Relaxed structures from a DFT study of these cases:
- H2 adsorbed on a full inhibitor layer of butylphosphonic acid (bound by BuPO3H2 → PC4H10O3* + ½ H2; 5.4 per nm²) on bare Cu(111)
- the reaction C4H10O3P* + H2 → BuPO3H2 + H* at a full inhibitor layer of butylphosphonic acid (bound by BuPO3H2 → PC4H10O3* + ½ H2; 5.4 per nm²) on bare Cu(111)

They can include metastable forms and reference structures, such as a clean host or a free molecule. Learned potentials proposed many of the starting structures, and made any amorphous part.

A slab (C32Cu108H80O24P8), relaxed in r2SCAN+rVV10 with the first 54 atoms held:
252
Lattice="13.0813 0 0 -6.5407 11.3288 0 0 0 30" pbc="T T F"
Cu 2.907 0 6
Cu 7.267 0 6
Cu 11.628 0 6
Cu 0.727 1.259 6
Cu 5.087 1.259 6
Cu 9.448 1.259 6
Cu -1.454 2.518 6
Cu 2.907 2.518 6
Cu 7.267 2.518 6
Cu 0.727 3.776 6
Cu 5.087 3.776 6
Cu 9.448 3.776 6
Cu -1.454 5.035 6
Cu 2.907 5.035 6
Cu 7.267 5.035 6
Cu -3.634 6.294 6
Cu 0.727 6.294 6
Cu 5.087 6.294 6
Cu -1.454 7.553 6
Cu 2.907 7.553 6
Cu 7.267 7.553 6
Cu -3.634 8.811 6
Cu 0.727 8.811 6
Cu 5.087 8.811 6
Cu -5.814 10.07 6
Cu -1.453 10.07 6
Cu 2.907 10.07 6
Cu 1.454 0 8.056
Cu 5.814 0 8.056
Cu 10.174 0 8.056
Cu -0.727 1.259 8.056
Cu 3.634 1.259 8.056
Cu 7.994 1.259 8.056
Cu 1.454 2.518 8.056
Cu 5.814 2.518 8.056
Cu 10.174 2.518 8.056
Cu -0.727 3.776 8.056
Cu 3.634 3.776 8.056
Cu 7.994 3.776 8.056
Cu -2.907 5.035 8.056
Cu 1.454 5.035 8.056
Cu 5.814 5.035 8.056
Cu -0.727 6.294 8.056
Cu 3.634 6.294 8.056
Cu 7.994 6.294 8.056
Cu -2.907 7.553 8.056
Cu 1.454 7.553 8.056
Cu 5.814 7.553 8.056
Cu -5.087 8.811 8.056
Cu -0.727 8.811 8.056
Cu 3.634 8.811 8.056
Cu -2.907 10.07 8.056
Cu 1.454 10.07 8.056
Cu 5.814 10.07 8.056
Cu 10.887 1.241 10.091
Cu 2.187 1.252 10.123
Cu -0.01 2.515 10.09
Cu 4.355 2.488 10.087
Cu 8.716 2.483 10.122
Cu 6.539 3.737 10.087
Cu 2.164 3.768 10.112
Cu 4.351 5.046 10.089
Cu 8.718 5.004 10.073
Cu -2.194 6.247 10.085
Cu 6.514 6.296 10.085
Cu 0.001 7.519 10.082
Cu 8.712 7.552 10.069
Cu -2.198 8.8 10.072
Cu 2.167 8.768 10.076
Cu 6.529 8.82 10.139
Cu 4.37 10.048 10.091
Cu -4.37 10.074 10.149
Cu -0.026 10.05 10.089
Cu -2.175 11.321 10.14
Cu 2.161 11.309 10.075
Cu 6.543 11.306 10.085
Cu 6.541 1.241 10.158
Cu 10.885 3.758 10.161
Cu -0.029 5.004 10.16
Cu 2.156 6.283 10.157
Cu 4.334 7.539 10.173
Cu 5.116 3.793 12.026
Cu 7.251 5.022 12.029
Cu 9.41 6.278 12.038
Cu -1.474 7.494 12.014
Cu 2.912 10.006 12.01
Cu 9.445 1.143 12.127
Cu 0.744 1.249 12.055
Cu 2.924 2.509 12.128
Cu 11.606 2.502 12.119
Cu 2.909 5.057 12.113
Cu 7.272 7.55 12.082
Cu 0.681 8.747 12.059
Cu -3.627 8.785 12.123
Cu -1.476 9.993 12.133
Cu 0.722 11.256 12.135
Cu 5.077 11.273 12.079
Cu 2.922 0.025 12.175
Cu 5.144 1.227 12.208
Cu 7.265 2.494 12.204
Cu 0.729 3.729 12.181
Cu 9.416 3.72 12.166
Cu 0.676 6.251 12.181
Cu 5.114 6.291 12.206
Cu 5.084 8.813 12.183
Cu -5.772 10.05 12.238
Cu -1.535 4.997 12.284
Cu 2.868 7.532 12.264
O 12.349 1.033 13.665
O 3.904 3.6 13.697
O 0.864 9.715 13.808
O 8.364 3.116 13.923
O 8.908 6.712 13.89
O 3.323 0.231 14.088
O 0.136 6.064 14.084
O 4.933 8.867 14.136
O -2.193 9.256 14.067
O 9.371 0.812 14.157
O 0.89 3.644 14.217
O 5.56 6.412 14.219
O 5.657 1.887 14.258
O -2.414 4.943 14.326
O 2.423 7.79 14.311
O -5.778 10.447 14.312
P 0.041 0.361 14.822
P 4.838 3.063 14.802
P 9.041 2.123 14.877
H 1.012 2.32 14.924
P 0.783 4.992 14.942
H 5.706 5.108 14.86
P -3.256 6.078 14.927
H 2.37 6.41 14.948
H -2.181 7.96 14.93
P 1.67 8.986 14.893
P -2.534 10.495 14.922
H 5.559 0.614 15.03
H 10.546 3.667 14.963
P 5.515 7.752 14.976
H 7.175 9.074 14.995
H 2.777 10.848 14.974
O 5.806 4.183 15.297
O 1.033 1.421 15.406
O 10.353 2.766 15.438
O 2.222 5.49 15.359
O 6.963 8.183 15.427
O -2.307 7.168 15.544
O -1.221 11.096 15.545
O 2.641 10.027 15.553
H -0.088 7.759 15.883
H 4.783 10.575 15.871
H 7.306 1.009 15.998
H 3.182 1.839 15.952
H 8.165 4.759 15.959
H -4.179 9.223 16.048
C 3.859 2.646 16.236
H -0.986 4.142 16.214
C 5.507 11.322 16.199
C 8.028 1.762 16.314
C 8.826 5.556 16.315
H 3.747 6.933 16.3
C 0.611 8.511 16.254
H 11.507 0.927 16.381
H 3.246 3.54 16.394
C -3.506 10.023 16.357
H 7.461 2.669 16.544
C -0.111 4.735 16.476
H 8.185 6.426 16.496
C 4.647 7.501 16.525
H 0.032 9.416 16.461
H -4.128 10.895 16.58
H -0.482 5.711 16.801
H 4.323 8.487 16.868
H 1.086 3.101 17.243
H 5.862 5.849 17.231
H 9.383 0.386 17.282
H 5.253 1.422 17.344
H 1.81 7.078 17.35
H 6.718 9.906 17.303
H 10.163 4.27 17.422
H -2.092 8.741 17.367
C 8.78 1.257 17.547
C 4.632 2.306 17.509
C 1.318 8.04 17.526
C 6.225 10.869 17.473
C 0.648 4.036 17.604
C 9.559 5.163 17.595
C 5.434 6.779 17.619
C -2.738 9.588 17.604
H 0.472 0.257 17.733
H 5.309 3.13 17.766
H 2.106 8.751 17.8
H 9.471 2.026 17.909
H 1.478 4.665 17.945
H -2.831 5.963 17.884
H 6.275 7.401 17.946
H -2.089 10.4 17.948
H 7.084 0.146 18.244
H -4.386 8.418 18.326
H 4.418 10.103 18.349
H 2.955 1.28 18.369
H -1.108 3.099 18.393
H 7.85 4.15 18.413
H 3.704 5.824 18.447
H -0.481 7.245 18.396
C 5.257 10.745 18.644
C 7.805 0.866 18.653
C 3.682 2.045 18.672
C 8.581 4.903 18.735
C 0.346 7.901 18.692
C -3.705 9.187 18.713
C -0.29 3.726 18.768
C 4.527 6.457 18.803
H 11.361 0.399 18.853
H 7.22 1.746 18.944
H 3.1 2.952 18.866
H 8.007 5.815 18.927
H -0.107 8.877 18.899
H -4.336 10.047 18.966
H -0.756 4.656 19.114
H 4.06 7.384 19.159
H 0.828 2.074 19.618
H 5.696 4.827 19.626
H 2.465 10.673 19.623
H 6.325 9.195 19.724
H 4.947 0.679 19.784
H 1.441 6.373 19.776
H -2.428 7.774 19.751
C 8.48 0.267 19.878
C 4.389 1.605 19.945
C 0.391 3.025 19.934
H 9.82 3.517 19.853
C 5.906 10.189 19.904
C 9.263 4.443 20.015
C 5.242 5.766 19.954
C 1.003 7.359 19.953
C -3.012 8.673 19.967
H 6.721 10.834 20.244
H 9.213 0.957 20.305
H 5.1 2.363 20.283
H 1.198 3.636 20.349
H 1.805 8.019 20.293
H 9.972 5.194 20.374
H 6.041 6.393 20.358
H -2.326 9.421 20.373
H 7.751 0.033 20.656
H -0.317 2.817 20.739
H -3.734 8.423 20.747
H 5.185 10.108 20.72
H 3.678 1.431 20.755
H 8.537 4.262 20.811
H 4.553 5.537 20.77
H 0.283 7.263 20.769

A slab (C28Cu108H71O21P7), relaxed in r2SCAN+rVV10 with the first 54 atoms held:
235
Lattice="13.0813 0 0 -6.5407 11.3288 0 0 0 30" pbc="T T F"
Cu 2.907 0 6
Cu 7.267 0 6
Cu 11.628 0 6
Cu 0.727 1.259 6
Cu 5.087 1.259 6
Cu 9.448 1.259 6
Cu -1.454 2.518 6
Cu 2.907 2.518 6
Cu 7.267 2.518 6
Cu 0.727 3.776 6
Cu 5.087 3.776 6
Cu 9.448 3.776 6
Cu -1.454 5.035 6
Cu 2.907 5.035 6
Cu 7.267 5.035 6
Cu -3.634 6.294 6
Cu 0.727 6.294 6
Cu 5.087 6.294 6
Cu -1.454 7.553 6
Cu 2.907 7.553 6
Cu 7.267 7.553 6
Cu -3.634 8.811 6
Cu 0.727 8.811 6
Cu 5.087 8.811 6
Cu -5.814 10.07 6
Cu -1.453 10.07 6
Cu 2.907 10.07 6
Cu 1.454 0 8.056
Cu 5.814 0 8.056
Cu 10.174 0 8.056
Cu -0.727 1.259 8.056
Cu 3.634 1.259 8.056
Cu 7.994 1.259 8.056
Cu 1.454 2.518 8.056
Cu 5.814 2.518 8.056
Cu 10.174 2.518 8.056
Cu -0.727 3.776 8.056
Cu 3.634 3.776 8.056
Cu 7.994 3.776 8.056
Cu -2.907 5.035 8.056
Cu 1.454 5.035 8.056
Cu 5.814 5.035 8.056
Cu -0.727 6.294 8.056
Cu 3.634 6.294 8.056
Cu 7.994 6.294 8.056
Cu -2.907 7.553 8.056
Cu 1.454 7.553 8.056
Cu 5.814 7.553 8.056
Cu -5.087 8.811 8.056
Cu -0.727 8.811 8.056
Cu 3.634 8.811 8.056
Cu -2.907 10.07 8.056
Cu 1.454 10.07 8.056
Cu 5.814 10.07 8.056
Cu 2.177 1.227 10.102
Cu 10.879 1.239 10.082
Cu 6.558 1.259 10.103
Cu -0.016 2.495 10.074
Cu 4.37 2.499 10.076
Cu 8.718 2.519 10.143
Cu 2.169 3.761 10.065
Cu 6.555 3.774 10.121
Cu 10.901 3.76 10.149
Cu -0.001 5.002 10.12
Cu 4.369 5.044 10.089
Cu 8.714 5.012 10.092
Cu -2.178 6.254 10.09
Cu 2.162 6.286 10.14
Cu 6.524 6.284 10.121
Cu -0.001 7.524 10.089
Cu 8.709 7.565 10.091
Cu -2.205 8.817 10.096
Cu 2.163 8.763 10.11
Cu 4.359 10.034 10.096
Cu 0.008 10.059 10.074
Cu -2.22 11.325 10.062
Cu 2.149 11.314 10.096
Cu 6.524 11.288 10.087
Cu 4.334 7.521 10.181
Cu 6.516 8.805 10.158
Cu -4.384 10.061 10.193
Cu 0.73 1.202 12.036
Cu -3.59 6.311 12.025
Cu -1.47 7.55 12.04
Cu 2.868 10.021 12.038
Cu -1.468 10.105 12.039
Cu 9.414 1.21 12.108
Cu 5.09 1.271 12.11
Cu 2.951 2.508 12.075
Cu 11.626 2.463 12.123
Cu 0.78 3.653 12.1
Cu 5.069 3.741 12.081
Cu 2.92 4.986 12.072
Cu 7.277 5.017 12.144
Cu 7.259 7.569 12.109
Cu 0.677 8.798 12.098
Cu 5.012 11.27 12.073
Cu 2.897 0.039 12.22
Cu 7.261 2.558 12.18
Cu 9.513 3.741 12.205
Cu -1.428 5.009 12.207
Cu 0.716 6.223 12.166
Cu 5.083 6.207 12.225
Cu -3.613 8.817 12.222
Cu 5.025 8.769 12.205
Cu 0.722 11.327 12.227
Cu 2.833 7.501 12.294
Cu 7.231 10.049 12.254
H 5.737 0.008 13.011
O 8.287 6.044 13.672
O 11.968 0.971 13.765
O -0.196 5.495 13.926
O 0.158 8.902 14.039
O 8.382 0.359 14.133
O 7.299 2.66 14.146
O 0.904 3.218 14.1
O 4.634 8.594 14.123
O 3.086 0.109 14.186
O 5.332 6.135 14.195
O 9.968 4.257 14.265
O 2.122 7.353 14.347
O -3.406 8.89 14.254
O 6.915 10.318 14.273
P 0.519 4.497 14.849
P 9.227 5.502 14.766
H -3.051 7.546 14.82
H -0.953 9.747 14.782
P 12.713 0.186 14.863
P 5.272 7.465 14.926
H 6.909 8.845 14.946
P 8.03 1.613 14.967
H 0.898 1.92 14.995
H 9.693 2.99 15.042
H 2.037 6.019 14.971
P 1.217 8.382 15.019
P -3.105 10.211 14.995
H 2.037 10.403 14.977
O -2.811 6.603 15.146
O 6.732 7.945 15.344
O 1.817 5.139 15.443
O -1.581 10.21 15.413
O 0.628 1.155 15.588
O 9.367 2.184 15.567
O 2.06 9.582 15.572
H 4.333 10.325 15.724
H -1.183 3.279 15.913
H 7.532 4.421 15.991
H 6.281 0.48 16.058
H -0.32 6.952 16.078
C 5.015 11.064 16.149
C 8.288 5.17 16.248
H 10.973 0.647 16.322
C -0.506 4.068 16.257
H 3.526 6.644 16.262
C 7.037 1.193 16.397
H 7.759 6.107 16.444
C 0.302 7.776 16.437
H -4.959 10.007 16.417
H -1.131 4.935 16.489
C 4.412 7.234 16.489
H -0.394 8.597 16.642
C -3.905 10.21 16.6
H 6.498 2.11 16.661
H 4.063 8.22 16.811
H -3.849 11.228 16.999
H -3.166 8.228 17.084
H 1.028 2.866 17.209
H 9.656 3.829 17.26
H 5.571 5.582 17.26
H 6.101 9.59 17.299
H 1.962 11.205 17.297
C 0.275 3.606 17.491
C 9.115 4.755 17.466
C 5.635 10.569 17.456
C 7.799 0.651 17.608
H 1.673 6.54 17.552
C 5.195 6.55 17.607
C -3.333 9.189 17.584
H 9.868 5.525 17.677
C 1.046 7.418 17.716
H 6.435 11.247 17.774
H 0.818 4.454 17.919
H 6.072 7.151 17.872
H -2.352 9.529 17.93
H 1.717 8.238 17.998
H 8.396 1.454 18.054
H -1.241 2.204 18.062
H 3.78 9.814 18.24
H -0.262 10.584 18.177
H 7.431 3.853 18.441
H 7.882 8.545 18.413
C -0.654 3.001 18.535
H -0.64 6.37 18.542
C 6.849 0.065 18.646
H 3.493 5.675 18.574
C 4.603 10.458 18.572
H 10.695 0.114 18.748
C 8.231 4.561 18.691
C 4.32 6.342 18.84
C -4.257 8.971 18.776
H 6.112 0.823 18.939
H -1.375 3.758 18.858
H 7.733 5.507 18.926
C 0.07 7.147 18.856
H -0.531 8.046 19.034
H 3.86 7.297 19.118
H -4.517 9.938 19.223
H 0.793 1.664 19.439
H -3.34 7.106 19.39
H 1.749 10.088 19.604
C 0.09 2.445 19.741
H 9.444 3.084 19.717
H 5.643 8.932 19.709
H 5.49 4.789 19.805
C -3.649 8.057 19.831
C 8.991 4.061 19.91
C 5.198 9.918 19.865
C 1.036 10.87 19.877
H 1.34 5.808 19.995
C 5.069 5.77 20.035
C 0.762 6.723 20.143
H 0.663 3.228 20.244
H 9.797 4.748 20.183
H 5.985 10.578 20.237
H 5.895 6.422 20.332
H -2.762 8.512 20.281
H 8.14 0.339 20.37
H -0.599 2.013 20.47
H 1.454 7.496 20.487
H -4.356 7.839 20.634
H 4.441 9.823 20.647
H 0.342 10.448 20.607
H 8.334 3.961 20.776
H 4.408 5.658 20.898
H 0.041 6.539 20.943

A slab (C28Cu108H71O21P7), relaxed in r2SCAN+rVV10 with the first 54 atoms held:
235
Lattice="13.0813 0 0 -6.5407 11.3288 0 0 0 30" pbc="T T F"
Cu 2.907 0 6
Cu 7.267 0 6
Cu 11.628 0 6
Cu 0.727 1.259 6
Cu 5.087 1.259 6
Cu 9.448 1.259 6
Cu -1.454 2.518 6
Cu 2.907 2.518 6
Cu 7.267 2.518 6
Cu 0.727 3.776 6
Cu 5.087 3.776 6
Cu 9.448 3.776 6
Cu -1.454 5.035 6
Cu 2.907 5.035 6
Cu 7.267 5.035 6
Cu -3.634 6.294 6
Cu 0.727 6.294 6
Cu 5.087 6.294 6
Cu -1.454 7.552 6
Cu 2.907 7.552 6
Cu 7.267 7.552 6
Cu -3.634 8.811 6
Cu 0.727 8.811 6
Cu 5.087 8.811 6
Cu -5.814 10.07 6
Cu -1.454 10.07 6
Cu 2.907 10.07 6
Cu 1.454 0 8.056
Cu 5.814 0 8.056
Cu 10.174 0 8.056
Cu -0.727 1.259 8.056
Cu 3.634 1.259 8.056
Cu 7.994 1.259 8.056
Cu 1.454 2.518 8.056
Cu 5.814 2.518 8.056
Cu 10.174 2.518 8.056
Cu -0.727 3.776 8.056
Cu 3.634 3.776 8.056
Cu 7.994 3.776 8.056
Cu -2.907 5.035 8.056
Cu 1.454 5.035 8.056
Cu 5.814 5.035 8.056
Cu -0.727 6.294 8.056
Cu 3.634 6.294 8.056
Cu 7.994 6.294 8.056
Cu -2.907 7.552 8.056
Cu 1.454 7.552 8.056
Cu 5.814 7.552 8.056
Cu -5.087 8.811 8.056
Cu -0.727 8.811 8.056
Cu 3.634 8.811 8.056
Cu -2.907 10.07 8.056
Cu 1.454 10.07 8.056
Cu 5.814 10.07 8.056
Cu 2.177 1.227 10.102
Cu 10.877 1.24 10.084
Cu 6.557 1.26 10.103
Cu -0.017 2.496 10.074
Cu 4.37 2.499 10.076
Cu 8.719 2.519 10.147
Cu 2.169 3.761 10.066
Cu 6.556 3.774 10.123
Cu -0.001 5.003 10.12
Cu 4.369 5.044 10.09
Cu 8.714 5.011 10.092
Cu -2.178 6.254 10.09
Cu 2.163 6.286 10.141
Cu 6.524 6.284 10.121
Cu 0.001 7.524 10.089
Cu 8.71 7.566 10.092
Cu -2.205 8.817 10.096
Cu 2.164 8.763 10.111
Cu 4.359 10.035 10.097
Cu 0.008 10.06 10.075
Cu -2.221 11.325 10.063
Cu 2.149 11.315 10.098
Cu 6.524 11.289 10.086
Cu 10.902 3.761 10.151
Cu 4.334 7.522 10.18
Cu 6.516 8.805 10.159
Cu -4.384 10.061 10.194
Cu 0.732 1.202 12.034
Cu -3.589 6.31 12.024
Cu -1.469 7.55 12.039
Cu 2.868 10.022 12.038
Cu -1.468 10.105 12.041
Cu 9.412 1.209 12.117
Cu 5.09 1.271 12.111
Cu 2.951 2.508 12.074
Cu 11.627 2.463 12.125
Cu 0.781 3.652 12.101
Cu 5.068 3.741 12.082
Cu 2.92 4.986 12.073
Cu 7.277 5.017 12.144
Cu 7.26 7.569 12.111
Cu 0.676 8.798 12.098
Cu 5.013 11.272 12.075
Cu 2.897 0.04 12.223
Cu 7.26 2.559 12.183
Cu 9.514 3.739 12.207
Cu -1.427 5.01 12.208
Cu 0.717 6.223 12.166
Cu 5.084 6.207 12.223
Cu -3.613 8.817 12.221
Cu 5.025 8.769 12.204
Cu 0.721 11.326 12.226
Cu 2.833 7.502 12.295
Cu 7.231 10.05 12.255
H 5.736 0.008 13.011
O 8.287 6.043 13.672
O 11.957 0.971 13.77
O -0.199 5.5 13.924
O 0.156 8.901 14.039
O 8.38 0.367 14.13
O 7.291 2.663 14.15
O 0.893 3.221 14.101
O 4.63 8.59 14.119
O 3.079 0.107 14.189
O 5.332 6.132 14.193
O 9.966 4.257 14.267
O 2.122 7.353 14.344
O -3.41 8.89 14.25
O 6.909 10.321 14.272
P 0.513 4.502 14.849
P 9.227 5.503 14.766
H -3.051 7.546 14.817
H -0.957 9.744 14.783
P 12.707 0.188 14.865
P 5.271 7.463 14.922
H 6.903 8.849 14.94
P 8.024 1.617 14.97
H 0.89 1.924 14.995
H 9.689 2.992 15.044
H 2.034 6.022 14.968
P 1.222 8.387 15.016
P -3.11 10.208 14.996
H 2.039 10.412 14.964
O -2.808 6.604 15.141
O 6.731 7.947 15.335
O 1.814 5.141 15.438
O -1.586 10.208 15.412
O 0.623 1.157 15.587
O 9.36 2.189 15.571
O 2.071 9.588 15.556
H 4.329 10.325 15.73
H -1.19 3.291 15.923
H 7.532 4.425 15.993
H 6.279 0.476 16.066
H -0.308 6.962 16.094
C 8.288 5.175 16.248
C 5.013 11.064 16.154
H 10.972 0.647 16.329
C -0.51 4.079 16.26
H 3.533 6.631 16.261
C 7.035 1.192 16.401
H 7.759 6.113 16.441
C 0.316 7.79 16.443
H -4.964 9.979 16.414
H -1.131 4.949 16.492
C 4.412 7.231 16.486
H -0.379 8.612 16.647
C -3.913 10.197 16.6
H 6.494 2.107 16.666
H 4.054 8.215 16.804
H -3.872 11.215 16.998
H -3.155 8.223 17.092
H 1.022 2.872 17.208
H 9.665 3.842 17.258
H 5.588 5.594 17.266
H 6.098 9.588 17.303
H 1.946 11.188 17.301
C 0.279 3.621 17.491
C 9.116 4.763 17.466
C 5.634 10.567 17.46
C 7.804 0.654 17.61
H 1.698 6.564 17.557
C 5.201 6.56 17.608
C -3.328 9.185 17.587
H 9.861 5.538 17.68
C 1.071 7.443 17.718
H 6.433 11.246 17.778
H 0.834 4.468 17.906
H 6.073 7.17 17.871
H -2.349 9.535 17.928
H 8.425 1.452 18.032
H 1.742 8.266 17.988
H -1.243 2.237 18.095
H 3.777 9.813 18.243
H -0.285 10.638 18.227
H 7.438 3.841 18.435
H 7.897 8.527 18.432
C -0.643 3.034 18.551
H 3.505 5.674 18.574
H -0.604 6.396 18.57
C 4.599 10.459 18.575
C 6.86 0.107 18.674
H 10.691 0.116 18.746
C 8.231 4.556 18.689
C 4.327 6.347 18.841
C -4.245 8.965 18.786
H -1.355 3.801 18.875
H 7.724 5.496 18.928
C 0.105 7.179 18.869
H 6.154 0.891 18.974
H -0.499 8.078 19.041
H 3.86 7.3 19.116
H -4.511 9.933 19.227
H 0.806 1.697 19.447
H -3.326 7.106 19.414
H 1.737 10.096 19.618
H 9.469 3.092 19.705
H 5.631 8.935 19.722
C 0.114 2.487 19.752
H 5.502 4.803 19.814
C -3.622 8.066 19.844
C 8.994 4.056 19.907
C 5.192 9.925 19.871
C 1.056 10.904 19.896
C 5.076 5.783 20.039
H 1.392 5.861 20.013
H 0.702 3.271 20.237
H 9.783 4.757 20.194
C 0.809 6.775 20.155
H 5.983 10.583 20.238
H 5.9 6.439 20.336
H -2.725 8.524 20.27
H 8.195 0.36 20.366
H -0.565 2.069 20.498
H 1.5 7.555 20.485
H 0.365 10.515 20.646
H -4.315 7.865 20.663
H 4.435 9.841 20.654
H 8.333 3.931 20.767
H 4.415 5.671 20.9
H 0.097 6.595 20.963
